Relaxed crystal structures

AgSbS2 (C2/c), relaxed in r2SCAN+rVV10:
{"group": "C2/c", "cell": {"a": 12.745, "b": 4.462, "c": 13.234, "beta": 99.13}, "sites": [["Ag", "4a", 0, 0, 0], ["Ag", "4e", 0, 0.4809, 0.25], ["Sb", "8f", 0.2475, 0.0323, 0.8744], ["S", "8f", 0.111, 0.317, 0.4169], ["S", "8f", 0.1422, 0.1469, 0.6989]]}

BiScS3 (R3c), relaxed in r2SCAN+rVV10:
{"group": "R3c", "cell": {"a": 6.808, "c": 17.692}, "sites": [["Bi", "6a", 0, 0, 0], ["Sc", "6a", 0, 0, 0.2015], ["S", "18b", 0.0606, 0.3477, 0.2748]]}

BiScS3 (Pnma), relaxed in r2SCAN+rVV10:
{"group": "Pnma", "cell": {"a": 9.318, "b": 3.827, "c": 13.011}, "sites": [["Sc", "4c", 0.1595, 0.25, 0.0373], ["Bi", "4c", 0.4741, 0.75, 0.1596], ["S", "4c", 1.0106, 0.75, 0.113], ["S", "4c", 0.336, 0.75, 0.9765], ["S", "4c", 0.295, 0.25, 0.212]]}
